Relaxed surfaces of AsNbO4 (Pnna)

Miller indices refer to the conventional cell with roughly a = 5.5 Å, b = 11.6 Å, c = 5.0 Å. A slab's termination, or an adsorbate's site, needn't be the most stable one. Unless it was free, the lattice is the bulk crystal's, which may come from another functional.

A (010) slab (8 As, 8 Nb and 32 O atoms), relaxed in r2SCAN with the first 12 atoms held:
48
Lattice="5.4623 0 0 0 10.0568 0 0 0 26.5216" pbc="T T F"
O 0.478 2.093 12.205
O 3.209 2.935 12.205
O 0.478 7.121 12.205
O 3.209 7.964 12.205
As 4.097 1.766 13.261
As 1.366 3.262 13.261
As 4.097 6.794 13.261
As 1.366 8.291 13.261
O 2.254 2.093 14.316
O 4.985 2.935 14.316
O 2.254 7.121 14.316
O 4.985 7.964 14.316
As 4.42 6.285 8.18
As 1.689 8.8 8.18
O 0.922 0.278 8.631
O 3.653 4.751 8.631
O 0.607 5.737 8.562
O 3.339 9.348 8.562
O 4.658 2.256 9.818
O 1.927 2.773 9.818
O 4.409 7.179 9.769
O 1.678 7.906 9.769
Nb 0.892 1.303 10.244
Nb 3.623 3.725 10.244
Nb 0.874 6.131 10.453
Nb 3.605 8.954 10.453
O 2.331 0.23 10.991
O 5.062 4.798 10.991
O 2.352 5.254 10.978
O 5.083 9.831 10.978
O 0.379 0.226 15.544
O 3.11 4.803 15.544
O 0.4 5.259 15.53
O 3.131 9.826 15.53
Nb 1.857 1.102 16.068
Nb 4.589 3.926 16.068
Nb 1.839 6.331 16.277
Nb 4.57 8.754 16.277
O 3.535 7.284 16.704
O 0.804 7.801 16.704
O 3.784 2.15 16.753
O 1.053 2.878 16.753
O 1.809 5.306 17.89
O 4.54 9.779 17.89
O 2.124 0.709 17.96
O 4.855 4.32 17.96
As 3.773 1.257 18.341
As 1.042 3.771 18.341

A (010) slab (4 As, 4 Nb and 16 O atoms), relaxed in r2SCAN with the first 10 atoms held:
24
Lattice="5.0284 0 0 0 5.4623 0 0 0 25.227" pbc="T T F"
As 0.748 1.366 10.911
As 4.28 4.097 10.911
O 4.607 0.478 11.966
O 0.421 3.209 11.966
O 2.473 1.92 13.261
O 2.556 4.651 13.261
Nb 3.771 0.759 13.846
Nb 1.257 3.49 13.846
O 0.041 1.92 14.432
O 4.987 4.651 14.432
O 0.068 0.647 7.165
O 4.961 3.378 7.165
Nb 3.894 1.925 7.933
Nb 1.134 4.656 7.933
O 2.567 0.524 7.985
O 2.461 3.255 7.985
O 4.517 2.04 9.754
O 0.511 4.771 9.754
O 2.958 0.584 15.584
O 2.07 3.315 15.584
As 1.803 0.815 16.904
As 3.226 3.546 16.904
O 2.732 2.077 17.8
O 2.297 4.809 17.8

A (010) slab with H added as an adsorbate (8 As, 1 H, 8 Nb and 32 O atoms, net moment 1 μB), relaxed in r2SCAN with the first 34 atoms held:
49
Lattice="5.4623 0 0 0 10.0568 0 0 0 26.5216" pbc="T T F"
As 4.219 6.283 6.83
As 1.488 8.802 6.83
O 0.363 5.673 7.241
O 3.095 9.413 7.241
O 0.623 0.204 7.337
O 3.354 4.824 7.337
O 4.282 7.287 8.376
O 1.551 7.798 8.376
O 4.664 2.472 8.481
O 1.933 2.557 8.481
Nb 0.692 1.27 8.937
Nb 3.423 3.759 8.937
Nb 0.651 6.145 9.126
Nb 3.382 8.94 9.126
O 4.651 0.041 9.661
O 1.92 4.987 9.661
O 4.651 5.07 9.661
O 1.92 10.015 9.661
O 0.478 2.093 10.955
O 3.209 2.935 10.955
O 0.478 7.121 10.955
O 3.209 7.964 10.955
As 4.097 1.766 12.011
As 1.366 3.262 12.011
As 4.097 6.794 12.011
As 1.366 8.291 12.011
O 2.254 2.093 13.066
O 4.985 2.935 13.066
O 2.254 7.121 13.066
O 4.985 7.964 13.066
O 3.543 0.041 14.361
O 0.812 4.987 14.361
O 3.543 5.07 14.361
O 0.812 10.015 14.361
Nb 2.104 1.117 14.831
Nb 4.839 3.936 14.89
Nb 4.779 8.716 14.995
Nb 2.083 6.303 15.129
O 0.813 7.558 15.539
O 3.545 7.499 15.638
O 3.848 2.283 15.691
O 1.144 2.718 15.671
O 2.115 5.183 16.706
O 2.377 0.568 16.819
O 5.091 4.376 16.793
O 4.957 9.966 16.798
H 0.412 0.032 17.111
As 3.855 1.382 17.238
As 1.231 3.748 17.2

A (010) slab with H added as an adsorbate (8 As, 1 H, 8 Nb and 32 O atoms, net moment 1 μB), relaxed in r2SCAN with the first 34 atoms held:
49
Lattice="5.4623 0 0 0 10.0568 0 0 0 26.5216" pbc="T T F"
As 4.219 6.283 6.83
As 1.488 8.802 6.83
O 0.363 5.673 7.241
O 3.095 9.413 7.241
O 0.623 0.204 7.337
O 3.354 4.824 7.337
O 4.282 7.287 8.376
O 1.551 7.798 8.376
O 4.664 2.472 8.481
O 1.933 2.557 8.481
Nb 0.692 1.27 8.937
Nb 3.423 3.759 8.937
Nb 0.651 6.145 9.126
Nb 3.382 8.94 9.126
O 4.651 0.041 9.661
O 1.92 4.987 9.661
O 4.651 5.07 9.661
O 1.92 10.015 9.661
O 0.478 2.093 10.955
O 3.209 2.935 10.955
O 0.478 7.121 10.955
O 3.209 7.964 10.955
As 4.097 1.766 12.011
As 1.366 3.262 12.011
As 4.097 6.794 12.011
As 1.366 8.291 12.011
O 2.254 2.093 13.066
O 4.985 2.935 13.066
O 2.254 7.121 13.066
O 4.985 7.964 13.066
O 3.543 0.041 14.361
O 0.812 4.987 14.361
O 3.543 5.07 14.361
O 0.812 10.015 14.361
Nb 2.098 1.136 14.908
Nb 4.871 3.9 14.891
Nb 2.172 6.269 15.051
Nb 4.794 8.854 15.055
O 3.396 7.618 15.533
O 3.908 2.278 15.67
O 1.152 2.772 15.686
O 0.567 7.324 15.865
H 0.036 6.723 16.412
O 2.17 5.216 16.685
O 4.885 9.883 16.685
O 2.383 0.642 16.792
O 5.119 4.475 16.774
As 3.988 1.258 17.206
As 1.248 3.812 17.213

A (010) slab (8 As, 8 Nb and 32 O atoms), relaxed in r2SCAN with the first 34 atoms held:
48
Lattice="5.4623 0 0 0 10.0568 0 0 0 26.5216" pbc="T T F"
As 4.219 6.283 6.83
As 1.488 8.802 6.83
O 0.363 5.673 7.241
O 3.095 9.413 7.241
O 0.623 0.204 7.337
O 3.354 4.824 7.337
O 4.282 7.287 8.376
O 1.551 7.798 8.376
O 4.664 2.472 8.481
O 1.933 2.557 8.481
Nb 0.692 1.27 8.937
Nb 3.423 3.759 8.937
Nb 0.651 6.145 9.126
Nb 3.382 8.94 9.126
O 4.651 0.041 9.661
O 1.92 4.987 9.661
O 4.651 5.07 9.661
O 1.92 10.015 9.661
O 0.478 2.093 10.955
O 3.209 2.935 10.955
O 0.478 7.121 10.955
O 3.209 7.964 10.955
As 4.097 1.766 12.011
As 1.366 3.262 12.011
As 4.097 6.794 12.011
As 1.366 8.291 12.011
O 2.254 2.093 13.066
O 4.985 2.935 13.066
O 2.254 7.121 13.066
O 4.985 7.964 13.066
O 3.543 0.041 14.361
O 0.812 4.987 14.361
O 3.543 5.07 14.361
O 0.812 10.015 14.361
Nb 2.079 1.118 14.894
Nb 4.811 3.911 14.895
Nb 2.038 6.298 15.085
Nb 4.768 8.787 15.085
O 3.531 7.498 15.543
O 0.8 7.587 15.541
O 3.912 2.26 15.643
O 1.18 2.769 15.645
O 2.108 5.233 16.684
O 4.84 9.854 16.683
O 2.368 0.648 16.78
O 5.099 4.384 16.779
As 3.976 1.256 17.191
As 1.244 3.774 17.191

A (010) slab (8 As, 8 Nb and 32 O atoms), relaxed in HSE06+D4 with the first 34 atoms held:
48
Lattice="5.4623 0 0 0 10.0568 0 0 0 26.5216" pbc="T T F"
As 4.219 6.283 6.83
As 1.488 8.802 6.83
O 0.363 5.673 7.241
O 3.095 9.413 7.241
O 0.623 0.204 7.337
O 3.354 4.824 7.337
O 4.282 7.287 8.376
O 1.551 7.798 8.376
O 4.664 2.472 8.481
O 1.933 2.557 8.481
Nb 0.692 1.27 8.937
Nb 3.423 3.759 8.937
Nb 0.651 6.145 9.126
Nb 3.382 8.94 9.126
O 4.651 0.041 9.661
O 1.92 4.987 9.661
O 4.651 5.07 9.661
O 1.92 10.015 9.661
O 0.478 2.093 10.955
O 3.209 2.935 10.955
O 0.478 7.121 10.955
O 3.209 7.964 10.955
As 4.097 1.766 12.011
As 1.366 3.262 12.011
As 4.097 6.794 12.011
As 1.366 8.291 12.011
O 2.254 2.093 13.066
O 4.985 2.935 13.066
O 2.254 7.121 13.066
O 4.985 7.964 13.066
O 3.543 0.041 14.361
O 0.812 4.987 14.361
O 3.543 5.07 14.361
O 0.812 10.015 14.361
Nb 2.078 1.109 14.872
Nb 4.809 3.919 14.872
Nb 2.026 6.302 15.067
Nb 4.757 8.783 15.067
O 3.514 7.514 15.507
O 0.783 7.571 15.507
O 3.905 2.267 15.601
O 1.174 2.762 15.601
O 2.097 5.233 16.647
O 4.828 9.852 16.647
O 2.371 0.671 16.747
O 5.102 4.357 16.747
As 3.982 1.267 17.138
As 1.251 3.761 17.138

A (010) slab with H added as an adsorbate (8 As, 1 H, 8 Nb and 32 O atoms, net moment 1 μB), relaxed in HSE06+D4 with the first 34 atoms held:
49
Lattice="5.4623 0 0 0 10.0568 0 0 0 26.5216" pbc="T T F"
As 4.219 6.283 6.83
As 1.488 8.802 6.83
O 0.363 5.673 7.241
O 3.095 9.413 7.241
O 0.623 0.204 7.337
O 3.354 4.824 7.337
O 4.282 7.287 8.376
O 1.551 7.798 8.376
O 4.664 2.472 8.481
O 1.933 2.557 8.481
Nb 0.692 1.27 8.937
Nb 3.423 3.759 8.937
Nb 0.651 6.145 9.126
Nb 3.382 8.94 9.126
O 4.651 0.041 9.661
O 1.92 4.987 9.661
O 4.651 5.07 9.661
O 1.92 10.015 9.661
O 0.478 2.093 10.955
O 3.209 2.935 10.955
O 0.478 7.121 10.955
O 3.209 7.964 10.955
As 4.097 1.766 12.011
As 1.366 3.262 12.011
As 4.097 6.794 12.011
As 1.366 8.291 12.011
O 2.254 2.093 13.066
O 4.985 2.935 13.066
O 2.254 7.121 13.066
O 4.985 7.964 13.066
O 3.543 0.041 14.361
O 0.812 4.987 14.361
O 3.543 5.07 14.361
O 0.812 10.015 14.361
Nb 2.11 1.098 14.806
Nb 4.838 3.948 14.868
Nb 4.773 8.71 14.999
Nb 2.078 6.308 15.121
O 0.856 7.553 15.529
O 3.847 2.292 15.645
O 1.15 2.712 15.62
O 3.575 7.452 15.611
O 2.111 5.172 16.671
O 2.377 0.6 16.783
O 5.101 4.341 16.759
O 4.945 9.99 16.771
H 0.394 0.049 17.093
As 1.246 3.723 17.141
As 3.858 1.407 17.19
